Relaxed surfaces of CaAgTlIn (Pnma)

Miller indices refer to the conventional cell with roughly a = 7.7 Å, b = 4.7 Å, c = 11.1 Å. A slab's termination, or an adsorbate's site, needn't be the most stable one. Unless it was free, the lattice is the bulk crystal's, which may come from another functional.

A (001) slab (4 Ag, 4 Ca, 4 In and 4 Tl atoms), relaxed in r2SCAN:
16
Lattice="4.6816 0 0 0 7.6464 0 0 0 24.3557" pbc="T T F"
Tl 1.17 0.466 7.809
Ca 3.511 5.817 7.786
In 1.17 3.477 8.304
Ag 3.511 1.907 8.915
Ag 1.17 5.736 9.967
In 3.511 4.147 10.667
Tl 3.511 7.261 10.74
Ca 1.17 1.773 11.341
Ca 1.17 5.596 13.015
Tl 3.511 3.438 13.615
In 3.511 0.324 13.689
Ag 1.17 1.912 14.389
Ag 3.511 5.731 15.441
In 1.17 7.3 16.052
Tl 1.17 4.289 16.547
Ca 3.511 1.994 16.57

A (001) slab with H added as an adsorbate (8 Ag, 8 Ca, 1 H, 8 In and 8 Tl atoms), relaxed in r2SCAN with the first 18 atoms held:
33
Lattice="4.6816 7.6464 0 -4.6816 7.6464 0 0 0 24.3557" pbc="T T F"
Ca -1.17 5.817 6.536
Ca 3.511 5.817 6.536
Tl -3.511 8.112 6.559
Tl 1.17 8.112 6.559
In 1.17 3.477 7.054
In 1.17 11.123 7.054
Ag -1.17 9.554 7.665
Ag 3.511 9.554 7.665
Ag -3.511 5.736 8.717
Ag 1.17 5.736 8.717
In -1.17 4.147 9.417
In -1.17 11.794 9.417
Tl -1.17 7.261 9.49
Tl 3.511 7.261 9.49
Ca -3.511 9.42 10.091
Ca 1.17 9.42 10.091
Ca 1.17 5.596 11.765
Ca 1.17 13.243 11.765
Tl -1.192 3.444 12.366
Tl -1.149 11.09 12.366
In -1.139 7.981 12.457
In 3.48 7.981 12.457
Ag 1.17 1.936 13.052
Ag 1.17 9.561 13.207
Ag -1.14 5.7 14.218
Ag 3.481 5.7 14.218
In -3.511 7.126 14.607
In 1.17 7.29 14.877
Tl 1.17 4.243 15.185
Ca -1.056 1.903 15.354
Ca -1.285 9.549 15.354
Tl 1.17 11.82 15.363
H -3.511 8.405 15.993

A (001) slab with H added as an adsorbate (8 Ag, 8 Ca, 1 H, 8 In and 8 Tl atoms), relaxed in r2SCAN with the first 18 atoms held:
33
Lattice="4.6816 7.6464 0 -4.6816 7.6464 0 0 0 24.3557" pbc="T T F"
Ca -1.17 5.817 6.536
Ca 3.511 5.817 6.536
Tl -3.511 8.112 6.559
Tl 1.17 8.112 6.559
In 1.17 3.477 7.054
In 1.17 11.123 7.054
Ag -1.17 9.554 7.665
Ag 3.511 9.554 7.665
Ag -3.511 5.736 8.717
Ag 1.17 5.736 8.717
In -1.17 4.147 9.417
In -1.17 11.794 9.417
Tl -1.17 7.261 9.49
Tl 3.511 7.261 9.49
Ca -3.511 9.42 10.091
Ca 1.17 9.42 10.091
Ca 1.17 5.596 11.765
Ca 1.17 13.243 11.765
Tl -1.18 3.496 12.324
Tl -1.171 11.084 12.349
In 3.506 8.062 12.4
In -1.17 7.971 12.453
Ag 1.155 2.004 13.142
Ag 1.173 9.652 13.169
Ag 3.538 5.813 14.078
Ag -1.168 5.736 14.277
In -3.555 7.365 14.721
In 1.222 7.361 14.746
Ca -1.177 2.224 15.287
Tl 1.333 4.348 15.302
Ca -1.183 9.575 15.318
Tl 0.937 11.988 15.487
H -1.545 4.519 15.637

A (001) slab with H added as an adsorbate (8 Ag, 8 Ca, 1 H, 8 In and 8 Tl atoms), relaxed in r2SCAN with the first 18 atoms held:
33
Lattice="4.6816 7.6464 0 -4.6816 7.6464 0 0 0 24.3557" pbc="T T F"
Ca -1.17 5.817 6.536
Ca 3.511 5.817 6.536
Tl -3.511 8.112 6.559
Tl 1.17 8.112 6.559
In 1.17 3.477 7.054
In 1.17 11.123 7.054
Ag -1.17 9.554 7.665
Ag 3.511 9.554 7.665
Ag -3.511 5.736 8.717
Ag 1.17 5.736 8.717
In -1.17 4.147 9.417
In -1.17 11.794 9.417
Tl -1.17 7.261 9.49
Tl 3.511 7.261 9.49
Ca -3.511 9.42 10.091
Ca 1.17 9.42 10.091
Ca 1.17 5.596 11.765
Ca 1.17 13.243 11.765
Tl -1.162 3.413 12.398
In -1.166 7.912 12.396
In 3.485 7.963 12.374
Tl -1.182 11.011 12.367
Ag 1.15 9.475 13.127
Ag -3.502 9.413 13.16
Ag -1.102 13.32 14.119
Ag -1.097 5.735 14.266
In 1.317 7.208 14.806
In -3.603 7.214 14.942
Tl 1.141 11.767 15.126
Tl 1.284 4.136 15.161
Ca -1.157 1.93 15.315
Ca -1.153 9.303 15.338
H -1.745 6.988 15.653

A (001) slab with CO added as an adsorbate (8 Ag, 1 C, 8 Ca, 8 In, 1 O and 8 Tl atoms), relaxed in r2SCAN with the first 18 atoms held:
34
Lattice="4.6816 7.6464 0 -4.6816 7.6464 0 0 0 24.3557" pbc="T T F"
Ca -1.17 5.817 6.536
Ca 3.511 5.817 6.536
Tl -3.511 8.112 6.559
Tl 1.17 8.112 6.559
In 1.17 3.477 7.054
In 1.17 11.123 7.054
Ag -1.17 9.554 7.665
Ag 3.511 9.554 7.665
Ag -3.511 5.736 8.717
Ag 1.17 5.736 8.717
In -1.17 4.147 9.417
In -1.17 11.794 9.417
Tl -1.17 7.261 9.49
Tl 3.511 7.261 9.49
Ca -3.511 9.42 10.091
Ca 1.17 9.42 10.091
Ca 1.17 5.596 11.765
Ca 1.17 13.243 11.765
Tl -1.172 3.423 12.372
In -1.16 7.992 12.429
In 3.504 7.977 12.443
Tl -1.151 11.064 12.357
Ag -3.497 9.557 13.129
Ag 1.184 9.556 13.159
Ag 3.479 5.701 14.177
Ag -1.218 5.761 14.163
In -3.569 7.261 14.71
In 1.162 7.291 14.813
Tl 1.096 4.233 15.059
Tl 1.178 11.874 15.245
Ca -1.201 9.585 15.425
Ca -1.072 1.902 15.472
C 1.019 1.702 16.78
O -2.62 9.334 17.35

A (001) slab with CO added as an adsorbate (8 Ag, 1 C, 8 Ca, 8 In, 1 O and 8 Tl atoms), relaxed in r2SCAN with the first 18 atoms held:
34
Lattice="4.6816 7.6464 0 -4.6816 7.6464 0 0 0 24.3557" pbc="T T F"
Ca -1.17 5.817 6.536
Ca 3.511 5.817 6.536
Tl -3.511 8.112 6.559
Tl 1.17 8.112 6.559
In 1.17 3.477 7.054
In 1.17 11.123 7.054
Ag -1.17 9.554 7.665
Ag 3.511 9.554 7.665
Ag -3.511 5.736 8.717
Ag 1.17 5.736 8.717
In -1.17 4.147 9.417
In -1.17 11.794 9.417
Tl -1.17 7.261 9.49
Tl 3.511 7.261 9.49
Ca -3.511 9.42 10.091
Ca 1.17 9.42 10.091
Ca 1.17 5.596 11.765
Ca 1.17 13.243 11.765
Tl -1.17 3.415 12.346
In -1.17 7.976 12.433
In 3.511 7.973 12.429
Tl -1.17 11.065 12.354
Ag 1.169 9.55 13.145
Ag -3.51 9.55 13.145
Ag -1.17 5.72 14.145
Ag -1.169 13.371 14.165
In -3.506 7.275 14.795
In 1.166 7.274 14.796
Tl 1.165 4.251 15.196
Tl 1.178 11.899 15.196
Ca -1.171 1.956 15.312
Ca -1.169 9.592 15.358
C -1.175 7.941 17.306
O -1.178 7.214 18.181
